Relaxed surfaces of MgSb2O6 (P321)

Miller indices refer to the conventional cell with roughly a = 8.7 Å, c = 4.7 Å. A slab's termination, or an adsorbate's site, needn't be the most stable one. Unless it was free, the lattice is the bulk crystal's, which may come from another functional.

A (0001) slab (9 Mg, 54 O and 18 Sb atoms), relaxed in r2SCAN+rVV10 with the first 36 atoms held:
81
Lattice="8.7452 0 0 -4.3726 7.5736 0 0 0 27.989" pbc="T T F"
O 7.296 0.773 11.632
O 1.394 0.868 11.632
O 4.427 5.932 11.632
O 4.151 0.866 11.758
O 5.919 3.162 11.758
O 0.006 3.366 11.819
O 3.047 3.545 11.758
O -1.461 5.886 11.819
O 1.455 5.896 11.819
Sb 2.687 0 12.847
Sb -1.344 2.327 12.847
Sb 4.373 2.525 12.805
Sb 3.029 5.247 12.847
Sb 0 5.049 12.89
O 2.912 1.688 13.875
O 5.828 1.678 13.875
O -1.325 4.028 13.936
O 4.378 4.208 13.875
O 1.547 4.412 13.936
O -0.221 6.707 13.936
O 0.055 1.642 14.062
O -2.978 6.705 14.062
O 2.924 6.8 14.062
Sb 0 0 15.146
Mg 5.569 0 15.146
Mg 1.588 2.751 15.146
Mg -2.785 4.823 15.146
O 7.296 0.773 16.231
O 1.394 0.868 16.231
O 4.427 5.932 16.231
O 4.151 0.866 16.357
O 5.919 3.162 16.357
O 0.006 3.366 16.417
O 3.047 3.545 16.357
O -1.461 5.886 16.417
O 1.455 5.896 16.417
O 3.784 0.959 7.021
O 6.022 2.798 7.021
O 3.311 3.817 7.021
O -0.066 3.31 7.254
O 1.539 5.862 7.254
O -1.473 5.976 7.254
Sb 4.373 2.525 8.024
Sb 0 5.049 8.152
Sb -1.398 2.466 8.396
Sb 2.936 5.129 8.396
Sb -1.537 7.551 8.396
O 5.775 1.638 9.271
O 2.903 1.753 9.271
O 4.44 4.182 9.271
O 0.048 1.598 9.401
O -1.357 4.137 9.374
O 1.468 4.33 9.374
O -3.013 6.733 9.401
O -0.111 6.68 9.374
O 2.965 6.817 9.401
Sb 0 0 10.564
Mg 5.58 0.01 10.605
Mg 1.591 2.736 10.605
Mg 5.947 4.828 10.605
Sb 4.373 2.525 17.381
Sb -1.332 2.312 17.479
Sb 0 5.049 17.495
Sb 3.037 5.265 17.479
Sb -1.705 7.571 17.479
O 2.971 1.683 18.491
O 5.802 1.731 18.491
O 4.345 4.159 18.491
O -1.339 4.063 18.575
O 1.523 4.382 18.575
O -0.184 6.702 18.575
O -0.058 1.598 18.676
O 3.018 6.724 18.676
O -2.96 6.825 18.676
Mg 5.793 0.002 19.494
Mg 1.478 2.556 19.494
Mg 5.847 5.015 19.494
Sb 0 0 20.216
O 7.03 0.417 20.898
O 1.218 1.277 20.898
O 4.869 5.88 20.898

A (30-32) slab (21 Mg, 126 O and 42 Sb atoms), relaxed in r2SCAN+rVV10:
189
Lattice="8.7452 0 0 0 20.4875 0 0 0 27.1792" pbc="T T F"
O 6.177 20.145 7.243
O 5.801 6.19 7.32
O 7.703 15.275 7.892
O 0.494 1.264 8.021
O 4.046 1.427 7.998
O 4.079 8.351 8.095
O 6.911 2.084 8.238
O 7.284 8.415 8.19
O 7.517 4.665 8.346
O 5.192 14.941 8.324
Sb 7.59 0.089 8.526
Sb 4.328 6.569 8.522
O 7.345 11.796 8.535
Mg 6.357 16.766 8.471
Sb 4.633 20.236 8.537
Mg 5.146 2.925 8.632
Sb 8.561 3.064 8.564
O 1.452 4.054 8.568
Mg 5.581 9.649 8.593
O 7.651 18.453 8.613
O 4.02 4.588 8.699
Sb 7.236 6.615 8.657
O 4.454 11.277 8.661
Sb 7.018 13.74 8.709
O 4.538 18.252 8.734
O 1.458 11.292 8.756
O 1.653 17.995 8.951
O 2.667 6.518 9.638
O 6.069 0.014 9.839
O 2.939 13.594 9.801
O 5.722 6.522 9.93
O 0.006 6.689 9.945
Sb 3.063 11.561 9.874
O 8.635 13.537 9.869
O 3.159 20.112 9.867
Sb 0.018 11.55 10.03
O 0.102 20.235 10.019
Sb 2.565 4.587 10.106
Sb 4.453 14.793 10.125
Sb 0.136 18.244 10.144
Mg 1.535 8.237 10.155
O 5.873 13.441 10.241
Sb 3.129 18.13 10.23
Mg 1.298 14.856 10.308
O 3.041 16.146 10.264
Mg 1.695 0.974 10.355
O 8.698 2.594 10.429
O 2.992 9.558 10.414
O 5.846 16.245 10.447
O 2.923 2.651 10.488
O 8.711 9.548 10.464
O 8.584 16.317 10.492
O 5.769 2.772 10.594
O 5.865 9.331 10.625
O 1.534 11.749 11.298
O 4.04 4.75 11.505
O 4.293 11.531 11.539
O 7.42 11.46 11.53
O 1.587 18.323 11.518
O 7.369 18.362 11.481
O 1.304 4.785 11.604
O 7.245 4.887 11.575
O 4.481 18.453 11.654
Sb 7.348 2.937 11.823
Sb 4.325 9.597 11.84
Mg 6.017 19.99 11.793
Sb 4.306 2.846 11.932
Sb 8.691 6.184 11.894
Sb 7.38 9.494 11.933
Sb 7.121 16.447 11.911
Mg 5.511 6.193 11.957
O 7.395 0.959 12.131
O 1.35 7.543 12.114
O 7.273 7.512 12.147
Mg 5.93 12.771 12.079
O 4.414 14.413 12.086
O 4.106 7.648 12.198
O 4.383 0.871 12.253
O 1.486 14.514 12.282
O 7.323 14.509 12.294
O 1.578 0.651 12.351
O 5.859 3.096 13.138
O 8.73 2.86 13.246
O 2.87 9.676 13.229
O 5.818 9.686 13.181
Mg 1.546 11.321 13.286
O 8.578 16.536 13.304
O 2.971 16.679 13.299
O 2.994 2.766 13.371
O 8.741 9.801 13.368
O 5.811 16.624 13.393
Sb 0.026 0.884 13.545
Sb 3.064 14.716 13.45
Sb 2.663 7.74 13.59
Sb 0.026 14.597 13.634
Mg 1.267 17.984 13.59
Sb 4.404 17.984 13.59
Sb 3.064 0.765 13.729
O 8.741 5.68 13.811
O 2.994 12.714 13.808
O 5.811 19.345 13.786
Mg 1.546 4.16 13.893
O 2.87 5.805 13.95
O 8.73 12.621 13.933
O 2.971 19.29 13.88
O 8.578 19.433 13.875
O 5.818 5.795 13.999
O 5.859 12.384 14.042
O 1.578 14.829 14.828
O 1.486 0.967 14.897
O 7.323 0.972 14.885
O 4.383 14.61 14.927
O 4.106 7.833 14.982
O 7.273 7.969 15.032
O 7.395 14.522 15.048
O 4.414 1.068 15.093
Mg 5.93 2.709 15.1
O 1.35 7.938 15.065
Sb 7.38 5.987 15.247
Mg 5.511 9.288 15.222
Sb 4.306 12.635 15.247
Sb 4.325 5.884 15.339
Sb 8.691 9.297 15.285
Sb 7.121 19.521 15.268
Sb 7.348 12.544 15.357
Mg 6.017 15.979 15.386
O 4.481 17.515 15.525
O 4.293 3.95 15.64
O 7.42 4.021 15.649
O 7.245 10.594 15.604
O 1.304 10.695 15.575
O 4.04 10.731 15.674
O 1.587 17.646 15.661
O 7.369 17.606 15.698
O 1.534 3.732 15.881
O 5.865 6.15 16.554
O 5.769 12.709 16.585
O 8.711 5.933 16.716
O 2.923 12.83 16.692
O 5.846 19.724 16.732
O 8.584 19.651 16.687
O 2.992 5.923 16.765
O 8.698 12.886 16.75
Mg 1.695 14.507 16.824
Mg 1.298 0.625 16.871
O 5.873 2.04 16.938
Sb 3.129 17.838 16.95
O 3.041 19.822 16.915
Mg 1.535 7.244 17.024
Sb 0.136 17.725 17.035
Sb 4.453 0.688 17.054
Sb 0.018 3.931 17.149
Sb 2.565 10.894 17.073
O 0.006 8.792 17.234
O 5.722 8.958 17.249
O 0.102 15.734 17.161
O 8.635 1.944 17.31
Sb 3.063 3.92 17.305
O 6.069 15.467 17.34
O 3.159 15.856 17.312
O 2.939 1.887 17.378
O 2.667 8.963 17.541
O 1.653 17.974 18.228
O 1.458 4.189 18.423
O 4.538 17.716 18.445
Sb 7.018 1.741 18.47
O 4.454 4.203 18.519
Sb 7.236 8.866 18.522
O 4.02 10.893 18.48
Mg 5.146 12.556 18.547
O 7.345 3.685 18.644
Mg 5.581 5.832 18.586
O 1.452 11.427 18.611
Sb 8.561 12.417 18.615
Sb 4.633 15.732 18.642
O 7.651 17.516 18.567
Sb 4.328 8.912 18.657
Sb 7.59 15.392 18.653
Mg 6.357 19.202 18.708
O 7.517 10.816 18.833
O 5.192 0.539 18.855
O 6.911 13.397 18.941
O 7.284 7.066 18.989
O 4.079 7.13 19.084
O 4.046 14.054 19.181
O 0.494 14.217 19.158
O 7.703 0.206 19.287
O 5.801 9.291 19.859
O 6.177 15.823 19.936

A (10-11) slab (9 Mg, 54 O and 18 Sb atoms), relaxed in r2SCAN+rVV10 with the first 34 atoms held:
81
Lattice="8.7452 0 0 4.3726 8.8602 0 0 0 26.1274" pbc="T T F"
O 8.8 1.546 10.912
O 2.912 1.604 11.096
O 5.828 1.612 11.091
Sb 2.687 3.58 11.098
O 5.828 5.547 11.106
O 2.912 5.556 11.101
O 8.8 5.613 11.285
Mg 10.333 7.124 11.636
Sb 7.402 1.591 12.306
O 11.792 8.432 12.258
Sb 4.373 1.444 12.445
O 8.751 8.31 12.404
O 4.151 3.404 12.479
O 7.296 3.549 12.538
O 5.919 8.104 12.457
O 10.14 3.468 12.587
Mg 5.569 4.773 13.064
Sb 8.745 4.773 13.064
O 10.14 6.078 13.54
O 7.296 5.997 13.589
O 4.151 6.141 13.649
O 8.751 1.236 13.724
O 5.919 1.442 13.67
Sb 4.373 8.102 13.682
Sb 7.402 7.955 13.821
O 3.047 1.114 13.869
Mg 1.588 2.422 14.491
O 8.8 3.932 14.843
O 2.912 3.99 15.026
O 5.828 3.998 15.021
Sb 11.432 5.966 15.029
O 5.828 7.934 15.037
O 11.657 7.942 15.032
O 8.8 8 15.215
O 10.436 8.098 7.301
O 9.181 3.358 7.36
Mg 10.269 4.87 8.001
O 3.147 6.168 8.282
O 0.603 0.532 8.447
O 8.768 6.117 8.427
O 4.089 1.038 8.478
O 5.924 5.729 8.528
O 7.024 1.389 8.579
Sb 8.917 8.107 8.622
Sb 11.921 8.321 8.596
Sb 8.703 2.405 8.907
Mg 5.436 2.342 9.226
O 7.337 3.682 9.613
O 10.173 3.607 9.657
O 4.112 3.753 9.668
Sb 4.399 5.712 9.727
Sb 7.385 5.627 9.831
O 7.427 7.666 9.884
O 10.387 8.011 9.891
O 4.329 7.636 10.057
Mg 1.519 0.047 10.489
Mg 5.992 0.657 15.47
Sb 7.419 3.971 16.294
O 1.326 1.638 16.36
O 4.318 1.835 16.372
O 7.353 1.941 16.36
Sb 4.41 3.857 16.396
O 4.126 5.809 16.443
O 10.163 5.871 16.517
O 7.347 5.968 16.677
Mg 5.601 7.142 16.834
Sb 8.797 7.239 17.03
O 10.201 8.623 17.263
Sb 2.804 1.524 17.557
O 5.92 3.937 17.595
O 4.252 8.416 17.565
O 7.313 8.432 17.629
Sb 8.596 1.557 17.831
O 8.709 3.597 17.82
O 3.075 3.482 17.881
Mg 10.485 4.967 18.363
Sb 11.38 7.918 18.637
O 9.46 6.778 18.813
O 1.477 1.512 18.978
O 3.227 6.246 19.18
O 7.329 0.897 19.278

A (11-21) slab (12 Mg, 72 O and 24 Sb atoms), relaxed in r2SCAN+rVV10 with the first 42 atoms held:
108
Lattice="9.8805 0 0 -1.7302 9.7278 0 0 0 26.8305" pbc="T T F"
O 8.406 7.42 11.215
O 6.414 0.786 11.323
O 2.493 4.327 11.299
Sb 2.021 2.412 11.399
Sb 7.728 5.601 11.647
Sb 4.161 8.59 11.647
O 1.53 0.477 11.71
O 3.502 6.736 11.823
O 7.449 3.65 11.916
Mg 7.826 9.34 11.903
Mg 5.686 2.503 12.187
Mg 1.469 6.036 12.187
O 3.693 1.78 12.271
O -0.349 5.103 12.41
O 5.964 8.322 12.408
Sb 9.24 3.167 12.65
Sb 1.46 9.605 12.591
O 4.833 4.417 12.794
O 8.747 1.26 12.967
O 0.777 7.797 12.991
O 1.216 2.8 13.211
O 3.246 9.115 13.333
O 7.149 5.977 13.497
O 8.159 8.534 13.902
O 2.289 5.36 14.023
O 6.212 1.894 14.079
Sb 6.42 7.663 14.205
O 2.396 0.246 14.383
O 8.554 3.34 14.492
O 4.633 6.881 14.468
Sb 4.161 4.966 14.568
Sb 8.031 1.416 14.816
Sb -0.012 8.155 14.816
O 3.67 3.032 14.879
O 5.642 9.29 14.992
Mg 1.815 2.167 15.072
O -0.291 6.204 15.085
O 5.833 4.335 15.439
Mg 7.826 5.057 15.356
Mg 3.609 8.59 15.356
O -0.046 1.149 15.576
O 1.791 7.658 15.579
O 2.721 0.777 7.149
O 3.986 3.37 7.464
O 7.983 0.194 7.711
O 0.188 6.374 7.79
Sb 2.331 2.432 7.892
O 2.624 7.787 7.931
O 6.246 4.901 7.959
O 0.354 1.85 8.058
O 1.458 4.178 8.238
Sb 8.031 9.693 8.44
Sb 5.609 3.25 8.534
Sb 2.019 6.134 8.532
O 7.567 7.7 8.456
O 5.356 1.205 8.589
Mg 1.931 9.514 8.737
Mg 5.747 6.681 8.807
O 7.438 2.575 9.071
Mg -0.613 3.479 9.095
O -0.165 8.945 9.082
O 3.824 5.689 9.222
Sb 7.043 0.636 9.436
Sb -0.695 7.011 9.394
O 2.735 1.887 9.677
O 8.489 5.22 9.809
O 4.888 8.439 9.761
O 8.924 0.341 10.137
O 1.083 6.535 10.212
O 5.029 3.42 10.377
O 6.014 5.98 10.73
O 0.172 2.842 10.822
O 2.363 9.076 10.864
Sb 4.272 5.108 11.077
Sb 5.324 2.445 15.771
Sb 1.484 5.705 15.842
O 6.926 6.955 15.983
O 4.673 0.597 16.128
O 1.017 3.822 16.136
O 3.368 5.365 16.367
O 7.089 1.939 16.49
O -0.658 8.538 16.585
O 2.157 1.371 16.978
O 8.424 4.431 17.149
O 4.441 7.947 17.129
Sb 0.408 0.503 17.479
O 4.519 2.735 17.581
O 0.826 5.952 17.659
O 6.738 9.48 17.664
Sb 6.306 7.545 17.812
Sb 3.803 0.898 17.866
Sb 0.428 3.971 18.109
O 9.486 2.137 18.222
O 5.75 5.604 18.208
Mg 3.711 4.797 18.34
O 1.815 8.708 18.258
Mg -0.032 7.653 18.375
Mg 7.417 1.546 18.467
O 7.938 6.838 18.666
O 2.143 3.662 18.796
Sb 7.494 4.828 18.785
Sb 3.625 8.134 18.905
O 5.441 0.471 18.951
O -0.558 9.486 19.022
O 6.78 3.194 19.335
O 3.07 6.443 19.4
O 5.46 8.1 19.53
O -0.627 4.638 19.633
